Relaxed structures: amorphous Hf71Si24Zr5 oxide

A learned potential made each cell by melting and quenching, and DFT then relaxed it at 0 K.

A cell of the glass, with its volume free (Hf24O68Si8Zr2), relaxed in r2SCAN+rVV10:
102
Lattice="11.0205 0 0 0 11.0205 0 0 0 11.0205" pbc="T T T"
O 7.336 8.021 0.007
O 1.335 8.807 0.232
O 5.203 5.885 0.337
Hf 10.951 10.495 0.297
O 9.895 8.636 0.379
O 1.963 2.762 0.465
O 1.99 6.015 0.524
O 4.308 1.356 0.608
O 7.841 4.955 0.691
O 9.051 0.168 0.811
Hf 6.073 3.812 0.809
Hf 8.43 6.85 1.197
Hf 3.552 5.903 1.603
O 3.247 10.151 1.589
Hf 2.554 1.083 1.69
O 10.483 6.222 1.694
O 6.452 10.709 1.779
O 0.529 0.506 1.96
O 4.346 4.049 2.029
O 3.897 7.794 2.203
Hf 7.974 1.273 2.288
O 6.759 2.794 2.313
O 6.689 7.386 2.302
O 9.708 2.331 2.462
Hf 5.516 9.064 2.452
Si 0.052 1.714 3.036
O 0.57 8.184 2.967
Hf 2.348 8.987 3.039
O 1.494 2.531 3.12
Si 10.597 6.932 3.169
O 9.017 7.361 3.238
O 3.816 1.46 3.305
O 2.697 5.487 3.449
Hf 3.361 3.525 3.793
O 1.957 10.776 3.875
O 6.793 5.12 4.138
O 4.257 9.95 4.083
O 7.791 0.572 4.155
Hf 7.239 7.024 4.298
O 6.174 8.727 4.34
Si 3.399 0.296 4.364
O 10.69 1.048 4.435
O 11.015 6.122 4.517
O 2.908 7.88 4.636
O 5.045 3.227 4.735
Si 6.434 3.9 5.13
O 7.719 2.928 5.213
Hf 1.943 6.221 5.328
Si 7.772 1.345 5.578
O 2.762 4.279 5.632
Hf 4.577 8.355 5.732
O 3.409 0.85 5.849
O 5.889 6.899 5.928
O 8.462 6.859 5.901
Si 10.674 1.115 6.036
O 0.692 7.92 6.28
O 9.102 1.077 6.486
O 0.469 2.423 6.501
O 6.496 1.023 6.552
O 0.335 10.826 6.641
O 6.217 4.379 6.719
Hf 10.246 6.601 6.757
O 0.77 5.266 6.88
O 3.083 7.079 6.961
O 4.809 9.681 7.093
Hf 4.75 0.598 7.269
Hf 1.794 3.609 7.28
Hf 7.131 6.188 7.442
Hf 0.516 9.287 7.755
O 3.792 2.556 7.904
O 9.043 5.441 7.928
O 9.815 8.162 8.051
O 5.169 6.317 8.328
Zr 4.979 4.331 8.428
Si 2.718 6.7 8.525
O 2.948 5.05 8.584
O 7.138 7.825 8.596
O 2.218 9.699 8.595
O 8.854 2.794 9.026
O 1.147 7.053 8.96
O 1.474 2.716 9.11
O 6.861 4.871 9.25
O 4.442 0.349 9.304
O 10.158 10.386 9.39
Hf 8.67 8.77 9.638
O 7.453 10.548 9.593
O 3.542 7.599 9.662
Hf 8.846 4.622 9.767
Hf 8.814 1.091 9.92
Hf 3.289 1.987 9.92
Hf 5.627 7.367 10.038
O 4.793 3.362 10.201
O 9.411 6.591 10.289
Hf 3.021 9.555 10.395
Si 0.621 2.937 10.511
O 10.833 4.328 10.475
O 1.994 0.322 10.716
O 10.682 1.639 10.662
Zr 5.91 0.166 10.892
Hf 0.37 6.96 10.915
O 5.053 9.213 10.929
O 7.137 1.849 10.998

A cell of the glass, with its volume free (Hf24O66Si8Zr), relaxed in r2SCAN+rVV10:
99
Lattice="10.7632 0 0 0 10.7632 0 0 0 10.7632" pbc="T T T"
Hf 8.021 2.544 0.041
Hf 3.016 7.346 0.484
Hf 0.032 3.922 0.594
Si 0.442 9.48 0.56
Hf 8.084 6.505 0.673
O 7.332 8.473 0.736
O 3.457 0.648 0.781
O 7.467 0.657 0.768
O 3.865 5.42 0.917
O 9.938 5.721 1.022
O 6.466 3.144 1.147
O 1.95 9.194 1.113
O 10.208 9.935 1.734
O 9.123 3.188 1.88
Hf 5.429 4.71 1.944
O 5.532 10.426 1.949
O 1.776 6.962 2.137
Hf 8.329 9.541 2.159
Hf 3.55 9.989 2.185
O 8.984 7.51 2.327
O 3.998 7.944 2.278
O 7.056 5.822 2.386
O 0.728 4.216 2.471
Hf 6.41 1.576 2.561
Hf 0.02 6.329 2.736
O 4.82 2.929 3.046
O 8.022 0.46 3.292
O 2.753 0.669 3.465
Si 8.872 3.46 3.47
O 4.484 5.611 3.653
O 7.369 3.038 3.792
Hf 2.989 7.097 3.843
O 9.327 5.035 3.876
O 7.41 8.77 3.924
O 2.847 9.116 4.243
O 5.612 0.752 4.346
O 1.469 5.885 4.339
Hf 8.152 6.878 4.257
O 10.254 7.569 4.317
O 9.99 2.606 4.444
Hf 0.909 3.997 4.492
Si 2.339 10.586 4.799
Hf 4.285 2.255 4.905
O 2.507 3.097 4.977
Hf 7.212 10.487 5.032
Si 5.101 5.585 5.181
O 6.556 6.208 5.244
O 0.815 10.518 5.367
O 9.22 10.151 5.597
O 5.185 4.032 5.683
O 3.261 0.575 5.907
O 3.966 6.548 5.878
Hf 9.972 1.188 6.013
Hf 10.541 8.584 5.974
O 7.874 1.46 6.216
O 8.699 7.479 6.251
O 0.282 4.48 6.385
O 1.611 7.922 6.433
O 5.268 1.793 6.875
O 6.823 9.74 6.872
O 8.234 4.394 7.001
O 0.878 2.027 7.097
Hf 6.564 3.417 7.204
Si 1.072 3.638 7.488
O 3.971 9.237 7.485
Hf 3.143 7.547 7.558
Hf 4.098 0.382 7.778
O 9.572 0.828 8.018
O 2.523 4.095 7.983
Hf 7.842 8.159 7.964
O 10.187 8.702 8.043
Hf 7.477 0.511 8.106
O 6.032 7.361 8.328
O 5.677 4.699 8.388
Hf 9.367 5.089 8.442
O 0.159 6.305 8.455
O 0.059 3.611 8.816
O 7.296 2.383 8.882
O 2.663 1.046 9.009
O 5.599 0.29 9.113
Si 0.315 7.775 9.08
Hf 0.381 1.404 9.175
Si 5.599 6.084 9.209
O 3.919 6.317 9.283
O 8.424 6.741 9.29
O 1.955 7.95 9.251
O 7.798 9.695 9.282
Hf 3.051 4.472 9.916
O 0.579 10.501 10.108
O 8.731 4.374 10.225
O 4.206 2.861 10.262
Si 3.091 1.725 10.479
O 9.971 2.048 10.631
O 10.596 8.103 10.629
O 1.729 2.649 10.66
O 1.474 5.29 10.662
O 6.216 5.876 10.691
O 4.387 8.754 10.7
Zr 6.024 9.856 10.729

A cell of the glass, with its volume free (Hf23O66Si8Zr2), relaxed in r2SCAN+rVV10:
99
Lattice="10.8109 0 0 0 10.8109 0 0 0 10.8109" pbc="T T T"
Hf 4.94 3.852 0.107
O 4.856 10.231 0.189
O 0.681 0.712 0.29
O 6.836 3.659 0.496
O 9.08 5.608 0.468
O 4.427 2.022 0.675
Hf 1.137 9.242 1.048
O 0.3 7.149 1.093
Zr 2.036 5.942 1.217
Hf 4.734 8.539 1.176
O 8.461 9.353 1.278
O 0.765 4.419 1.375
O 2.806 7.896 1.388
Hf 5.964 0.801 1.497
Hf 0.081 2.404 1.525
O 4.614 5.198 1.624
O 2.751 10.608 1.658
O 9.286 3.524 2.172
Hf 9.94 5.487 2.385
O 5.916 9.79 2.382
O 9.926 0.946 2.482
O 1.79 2.061 2.586
O 5.813 7.311 2.55
O 7.108 1.753 2.761
Si 2.798 0.852 2.936
Si 5.474 5.746 2.868
Hf 7.58 8.674 2.932
O 0.568 9.314 2.945
O 8.724 6.991 3.107
O 4.359 1.261 3.23
O 1.132 6.096 3.254
O 6.852 5.071 3.416
Hf 7.906 3.217 3.805
Si 9.395 0.539 3.901
O 4.327 5.514 4.026
O 8.302 10.195 4.042
O 2.363 10.746 4.217
O 9.345 4.787 4.251
Si 1.042 9.852 4.396
O 10.651 0.051 4.931
O 9.027 1.808 4.9
O 7.122 8.053 4.885
Hf 7.98 6.183 5.038
O 6.397 3.028 5.133
Zr 1.259 6.657 5.092
Hf 5.049 1.439 5.223
O 1.202 8.659 5.458
Si 4.541 5.485 5.615
O 9.931 6.945 5.626
O 5.478 10.376 5.621
O 3.304 1.74 6.048
O 6.089 5.759 6.022
O 3.472 6.739 5.989
O 0.932 5.07 6.097
Hf 6.914 9.36 6.433
O 4.279 4.199 6.504
O 8.276 4.546 6.459
O 9.185 9.408 6.631
Hf 9.566 0.645 6.765
O 7.587 0.519 6.853
Si 9.498 7.861 6.895
Hf 10.177 4.358 7.032
O 5.578 2.068 7.181
O 7.999 7.294 7.164
Hf 6.412 3.943 7.262
O 10.383 2.44 7.445
Si 3.878 7.557 7.396
O 5.423 8.023 7.392
O 2.845 8.725 7.56
O 0.592 0.02 7.75
Hf 3.548 2.581 7.805
O 10.658 7.654 8.007
O 2.133 4.18 8.221
O 3.747 6.39 8.524
Hf 1.187 9.159 8.489
Hf 6.584 0.953 8.644
O 7.598 2.786 8.611
O 6.989 9.62 8.663
O 9.84 5.146 8.807
O 9.256 0.442 8.918
O 4.531 0.894 8.929
O 7 5.324 8.937
Hf 6.667 7.279 8.944
O 4.926 3.711 8.951
Si 2.577 5.396 9.13
O 2.194 1.785 9.186
Hf 0.191 1.524 9.296
O 1.452 6.42 9.785
O 8.414 7.793 9.767
Hf 8.334 4.055 10.102
Hf 10.18 6.812 10.063
O 2.298 9.599 10.086
O 10.617 9.025 10.201
Hf 8.511 9.811 10.194
O 10.017 2.844 10.427
Hf 3.265 0.554 10.459
O 5.562 7.535 10.544
O 3.099 4.844 10.584
O 7.177 0.65 10.65

A cell of the glass, with its volume free (Hf24O68Si8Zr2), relaxed in r2SCAN+rVV10:
102
Lattice="10.8588 0 0 0 10.8588 0 0 0 10.8588" pbc="T T T"
Hf 3.1 4.544 0.005
Si 4.856 2.291 0.261
Hf 2.221 8.03 0.254
Hf 9.033 5.477 0.395
O 9.96 1.545 0.637
Hf 0.205 10.647 0.556
O 4.486 0.791 0.714
Hf 5.024 9.582 0.687
O 6.406 2.286 0.814
O 6.395 8.149 0.996
O 2.115 9.979 1.102
O 4.305 3.408 1.291
O 1.823 3.529 1.309
O 7.227 5.729 1.413
O 8.761 3.551 1.526
O 3.849 8.036 1.487
Hf 5.247 6.412 1.593
O 6.933 10.558 1.569
O 9.407 7.231 1.806
O 1.176 7.358 1.869
Hf 8.181 8.918 1.872
O 3.167 5.672 2.038
Hf 0.027 2.98 2.082
O 10.526 5.083 2.193
O 10.046 9.886 2.156
O 0.937 0.955 2.333
Si 10.723 6.644 2.535
Hf 5.864 1.006 2.592
O 4.613 10.145 2.604
Hf 2.743 10.822 2.925
Hf 3.171 3.837 3.02
Zr 7.321 4.472 2.994
O 5.435 4.958 3.037
O 3.848 1.739 3.244
O 7.08 2.511 3.458
Hf 2.559 7.247 3.533
Hf 10.494 0.115 3.825
O 1.361 3.228 3.778
O 7.922 8.555 3.789
O 1.734 9.314 3.8
O 9.912 2.184 3.908
O 4.483 7.485 4.025
O 0.337 6.859 4.064
O 8.56 0.041 4.314
O 5.967 0.694 4.636
O 2.709 5.322 4.562
O 7.956 5.446 4.614
O 4.376 3.534 4.887
O 3.293 10.76 5.106
Hf 7.908 1.732 5.163
O 0.938 0.781 5.266
Hf 4.369 1.533 5.344
O 10.424 9.515 5.325
Hf 0.351 2.855 5.571
O 2.37 7.655 5.624
Zr 8.392 9.249 5.614
Si 3.427 4.494 5.799
O 0.298 4.782 5.999
Si 7.881 6.329 5.966
Hf 4.643 7.392 5.98
O 6.721 7.517 6.01
Hf 1.633 9.76 5.959
Hf 0.442 6.712 6.09
O 9.265 7.226 6.149
O 9.229 2.81 6.318
O 2.542 3.282 6.506
O 6.7 2.569 6.586
O 7.576 0.096 6.655
O 4.194 5.585 6.703
O 7.692 5.409 7.253
O 0.711 8.473 7.316
O 4.283 8.847 7.255
O 4.395 1.531 7.363
O 0.697 1.973 7.522
Hf 8.026 3.609 7.875
Hf 6.311 0.983 8.003
O 2.574 10.666 7.97
O 0.281 6.151 8.202
O 8.699 9.105 8.165
Hf 2.647 2.115 8.321
Si 3.844 9.762 8.512
Si 10.804 1.568 8.9
Hf 10.311 8.022 8.87
O 9.477 2.474 8.973
O 2.023 4.088 9.032
O 10.239 0.041 9.074
O 6.706 2.587 9.072
O 5.149 10.554 9.117
Si 0.853 5.192 9.371
Si 8.743 10.213 9.357
O 7.637 0.458 9.577
O 4.007 2.766 9.812
O 1.265 1.478 9.866
O 8.091 4.305 9.919
O 9.188 6.857 9.913
O 3.632 8.865 9.88
O 0.65 8.871 10.224
O 1.851 6.195 10.266
O 10.685 4.545 10.395
Hf 8.206 2.439 10.716
O 4.671 5.725 10.724
O 9.094 9.515 10.766

A cell of the glass, with its volume free (Hf24O66Si8Zr), relaxed in r2SCAN+rVV10:
99
Lattice="10.667 0 0 0 10.667 0 0 0 10.667" pbc="T T T"
O 6.107 1.357 0.004
O 6.471 3.844 0.245
O 2.333 6.453 0.216
O 7.45 6.893 0.174
O 4.703 7.449 0.167
Si 1.266 10.353 0.214
O 8.665 1.841 0.254
O 2.097 8.841 0.265
O 10.551 5.785 0.719
Hf 5.796 5.781 0.783
Si 3.271 7.781 0.791
O 9.962 8.246 1.054
O 10.654 0.025 1.185
Hf 4.31 0.794 1.319
O 0.2 2.989 1.297
Hf 1.507 4.555 1.293
O 2.283 0.381 1.43
Hf 7.209 2.388 1.537
Hf 8.972 6.616 1.605
O 3.805 4.812 1.686
Hf 8.797 10.032 1.724
O 7.575 5.037 1.979
O 7.199 0.492 2.194
O 5.178 2.557 2.299
O 3.166 7.864 2.389
O 2.486 2.842 2.517
Hf 0.806 1.441 2.585
O 5.49 6.45 2.613
Si 3.945 3.516 2.687
O 8.349 8.303 2.93
O 1.734 5.454 3.083
O 9.654 0.711 3.186
O 4.267 0.23 3.262
O 9.563 5.418 3.329
O 8.048 2.995 3.398
Si 8.116 4.625 3.457
Hf 3.784 6.322 3.469
O 4.163 4.236 4.136
O 1.635 0.778 4.334
O 10.661 2.928 4.402
O 10.399 8.421 4.469
Si 8.771 8.593 4.48
O 7.287 5.253 4.627
Hf 0.507 5.055 4.692
Hf 8.758 1.517 4.825
O 8.206 10.084 4.895
Hf 3.467 0.191 4.981
O 4.824 6.658 5.245
O 1.686 6.742 5.262
O 2.477 9.016 5.424
O 7.789 7.832 5.546
Si 1.016 8.195 5.499
O 1.858 4.091 5.834
Hf 1.134 2.096 5.943
O 3.409 2.052 5.88
O 4.901 9.642 5.87
O 6.829 1.196 6.007
O 10.128 0.856 6.099
O 9.937 5.629 6.105
O 8.421 3.096 6.184
Hf 3.838 4.054 6.159
Hf 6.67 6.165 6.209
Hf 6.838 9.68 6.433
O 5.925 3.964 6.569
Hf 3.917 7.924 6.646
Si 6.993 2.689 6.765
O 0.351 8.543 6.916
O 1.74 0.461 7.272
O 3.574 5.926 7.267
O 5.993 7.847 7.327
Hf 10.576 10.319 7.744
O 8.387 9.64 7.821
O 0.855 2.758 7.886
O 7.696 6.157 7.943
Hf 9.734 5.718 8.036
O 3.665 3.493 8.153
O 6.816 2.3 8.344
O 4.231 0.801 8.4
O 3.67 8.834 8.388
O 9.509 1.136 8.736
Hf 2.532 1.858 8.692
O 0.99 6.261 8.655
O 6.174 9.906 8.653
Si 4.566 10.024 9.047
Zr 2.821 5.301 9.056
O 9.451 7.462 9.124
Hf 7.539 8.022 9.098
O 9.428 4.175 9.172
Hf 7.698 0.642 9.451
Hf 5.263 3.018 9.586
O 0.419 9.542 9.582
O 4.691 5.049 9.806
Hf 10.379 2.649 9.855
O 1.272 1.087 9.979
O 1.707 3.863 10.011
Hf 0.519 7.545 10.229
O 7.993 9.63 10.537
O 3.708 2.212 10.554
O 4.379 10.004 10.652

A cell of the glass, with its volume free (Hf23O66Si8Zr2), relaxed in r2SCAN+rVV10:
99
Lattice="10.6691 0 0 0 10.6691 0 0 0 10.6691" pbc="T T T"
O 0.695 3.551 0.329
Hf 1.816 5.383 0.272
O 2.944 7.119 0.334
O 3.883 4.73 0.5
Hf 7.867 1.209 0.584
O 8.689 3.122 0.834
Si 0.013 9.974 0.773
O 0.173 6.442 0.92
O 8.162 7.304 1.038
O 3.888 9.928 1.061
Si 7.492 5.834 1.287
O 5.545 7.952 1.262
O 9.74 0.552 1.519
Hf 1.079 1.912 1.586
O 7.146 10.067 1.554
Zr 4.322 6.412 1.69
O 1.386 10.586 1.995
O 10.284 8.948 2.198
O 2.206 5.288 2.328
O 8.706 5.261 2.252
O 2.757 2.6 2.433
O 6.27 5.81 2.394
O 7.936 1.466 2.707
Hf 4.883 9.443 2.778
Hf 8.871 3.307 2.889
Hf 9.981 6.924 2.884
O 0.056 2.748 2.987
Hf 8.675 10.118 3.047
O 6.566 3.375 3.106
Si 2.812 3.996 3.194
O 3.66 7.516 3.184
O 4.332 4.735 3.346
O 5.419 0.564 3.418
Si 5.952 4.732 3.664
O 1.083 7.615 3.725
Hf 1.262 9.58 3.741
O 8.566 8.057 3.829
O 3.328 9.973 4.107
O 5.969 8.474 4.227
Hf 6.602 1.649 4.428
O 10.301 10.508 4.422
Hf 2.551 6.338 4.548
O 2.179 4.341 4.62
O 10.07 5.8 4.576
O 7.873 0.069 4.776
O 8.361 3.017 4.783
O 6.661 5.483 4.872
Hf 7.174 7.429 5.258
O 5.303 2.937 5.425
O 4.142 6.243 5.682
Si 3.431 10.212 5.748
O 1.842 9.81 5.899
O 3.678 1.055 6.228
O 10.261 8.462 6.229
Hf 9.264 10.315 6.219
O 1.703 6.9 6.313
Hf 8.754 3.737 6.534
Hf 10.416 6.325 6.497
Si 4.353 2.489 6.649
O 7.806 8.967 6.621
O 4.34 9.17 6.607
O 6.295 0.543 6.832
O 8.356 5.91 6.808
O 8.701 1.668 6.949
O 3.068 3.414 7.079
O 10.464 4.356 7.156
O 6.115 7.278 7.2
Hf 4.176 6.774 7.501
Hf 1.21 8.739 7.545
Hf 6.124 9.403 7.662
O 10.611 10.488 7.906
O 5.28 2.589 8.013
Hf 7.12 1.651 8.317
O 7.694 3.754 8.281
O 1.002 2.26 8.425
O 0.028 7.275 8.412
Si 2.274 3.338 8.498
O 2.762 7.819 8.466
O 5.171 5.316 8.57
Hf 7.238 5.874 8.556
O 2.289 10.37 8.707
Si 0.97 0.673 8.857
O 1.858 4.839 8.974
O 7.786 7.695 9.215
O 6.956 10.498 9.347
O 5.112 8.672 9.37
O 8.876 1.682 9.535
O 3.261 2.722 9.63
O 9.115 5.475 9.653
Zr 9.689 3.548 9.796
Hf 5.019 3.679 9.874
Hf 9.799 7.498 10.149
Hf 3.111 8.99 10.211
O 0.641 0.718 10.446
O 6.33 2.241 10.39
O 6.718 5.254 10.641
O 0.958 8.866 10.558
O 9.249 9.435 10.559
Hf 6.864 8.798 10.658
